Relaxed crystal structures

PbRh2O4 (P21/m), relaxed in r2SCAN:
{"group": "P2_1/m", "cell": {"a": 5.343, "b": 6.203, "c": 6.009, "beta": 106.19}, "sites": [["Pb", "2e", 0.706, 0.25, 0.5035], ["Rh", "2a", 0, 0, 0], ["Rh", "2e", 0.4944, 0.25, -0.009], ["O", "4f", 0.3917, 0.0038, 0.1799], ["O", "2e", 0.8834, 0.25, 0.1723], ["O", "2e", 0.106, 0.25, 0.8194]]}

PbRh2TiO6 (C2/m), relaxed in r2SCAN:
{"group": "C2/m", "cell": {"a": 5.265, "b": 8.936, "c": 6.088, "beta": 104.24}, "sites": [["Pb", "2c", 0, 0, 0.5], ["Ti", "2b", 0, 0.5, 0], ["Rh", "4g", 0, 0.1685, 0], ["O", "4i", 0.2247, 0, 0.1761], ["O", "8j", 0.2166, 0.34, 0.1794]]}

PbRh2O4 (Pmmn), relaxed in r2SCAN:
{"group": "Pmmn", "origin": 2, "cell": {"a": 11.571, "b": 6.198, "c": 5.341}, "sites": [["Pb", "2a", 0.25, 0.25, 0.5388], ["Pb", "2b", 0.25, 0.75, 0.1287], ["Rh", "4c", 0, 0, 0], ["Rh", "4f", -0.0049, 0.25, 0.4972], ["O", "8g", 0.0899, 0.0029, 0.3345], ["O", "4f", 0.0852, 0.25, 0.8286], ["O", "4f", -0.0911, 0.25, 0.1608]]}

Pt2TiO6 (C2/m), relaxed in r2SCAN:
{"group": "C2/m", "cell": {"a": 14.485, "b": 3.085, "c": 4.516, "beta": 93.62}, "sites": [["Ti", "2a", 0, 0, 0], ["Pt", "4i", 0.6598, 0, 0.5337], ["O", "4i", 0.0967, 0, 0.3265], ["O", "4i", 0.5599, 0, 0.8211], ["O", "4i", 0.2317, 0, 0.7278]]}

PtTiO4 (P21/m), relaxed in r2SCAN:
{"group": "P2_1/m", "cell": {"a": 9.767, "b": 3.054, "c": 4.629, "beta": 91.74}, "sites": [["Pt", "2e", 0.1345, 0.25, 0.9636], ["Ti", "2e", 0.6328, 0.25, 0.5256], ["O", "2e", 0.7733, 0.25, 0.8321], ["O", "2e", 0.9705, 0.25, 0.2248], ["O", "2e", 0.2835, 0.25, 0.6801], ["O", "2e", 0.4572, 0.25, 0.2999]]}

Pd2TiO6 (C2/m), relaxed in r2SCAN:
{"group": "C2/m", "cell": {"a": 14.217, "b": 3.036, "c": 4.592, "beta": 94.02}, "sites": [["Ti", "2a", 0, 0, 0], ["Pd", "4i", 0.6603, 0, 0.5363], ["O", "4i", 0.0959, 0, 0.3309], ["O", "4i", 0.5627, 0, 0.8286], ["O", "4i", 0.2339, 0, 0.7288]]}

Pd2TiO6 (P21/m), relaxed in r2SCAN:
{"group": "P2_1/m", "cell": {"a": 14.957, "b": 3.029, "c": 4.625, "beta": 93.55}, "sites": [["Pd", "2e", 0.9123, 0.25, 0.0182], ["Pd", "2e", 0.2618, 0.25, 0.9439], ["Ti", "2e", 0.5873, 0.25, 0.5285], ["O", "2e", 0.0208, 0.25, 0.7819], ["O", "2e", 0.1542, 0.25, 0.1832], ["O", "2e", 0.8042, 0.25, 0.2581], ["O", "2e", 0.6811, 0.25, 0.8377], ["O", "2e", 0.36, 0.25, 0.6755], ["O", "2e", 0.4712, 0.25, 0.2971]]}

Pd2TiO6 (C2/m), relaxed in r2SCAN:
{"group": "C2/m", "cell": {"a": 14.134, "b": 3.025, "c": 13.481, "beta": 113.52}, "sites": [["Pd", "4i", 0.8102, 0, 0.1041], ["Pd", "4i", 0.4295, 0, 0.311], ["Ti", "4i", 0.1587, 0, 0.5028], ["O", "4i", 0.5735, 0, 0.421], ["O", "4i", 0.8993, 0, 0.3889], ["O", "4i", 0.9521, 0, 0.225], ["O", "4i", 0.2885, 0, 0.1908], ["O", "4i", 0.331, 0, 0.0169], ["O", "4i", 0.2533, 0, 0.4267]]}

Pd2TiO6 (C2/m), relaxed in r2SCAN:
{"group": "C2/m", "cell": {"a": 44.614, "b": 3.024, "c": 4.546, "beta": 94.23}, "sites": [["Ti", "2a", 0, 0, 0], ["Ti", "4i", 0.4486, 0, 0.4617], ["Pd", "4i", 0.7795, 0, 0.9885], ["Pd", "4i", 0.3385, 0, 0.9608], ["Pd", "4i", 0.8969, 0, 0.9219], ["O", "4i", 0.2573, 0, 0.7805], ["O", "4i", 0.3019, 0, 0.1961], ["O", "4i", 0.8161, 0, 0.7554], ["O", "4i", 0.8612, 0, 0.166], ["O", "4i", 0.3743, 0, 0.7172], ["O", "4i", 0.4168, 0, 0.1385], ["O", "4i", 0.9291, 0, 0.6428], ["O", "4i", 0.9679, 0, 0.2768], ["O", "4i", 0.4806, 0, 0.7857]]}

Pt2TiO6 (Pnnm), relaxed in r2SCAN:
{"group": "Pnnm", "cell": {"a": 13.478, "b": 4.606, "c": 3.09}, "sites": [["Ti", "2a", 0, 0, 0], ["Pt", "4g", 0.3327, 0.0013, 0], ["O", "4g", 0.0946, 0.3247, 0], ["O", "4g", 0.4309, 0.3271, 0], ["O", "4g", 0.7537, 0.3507, 0]]}
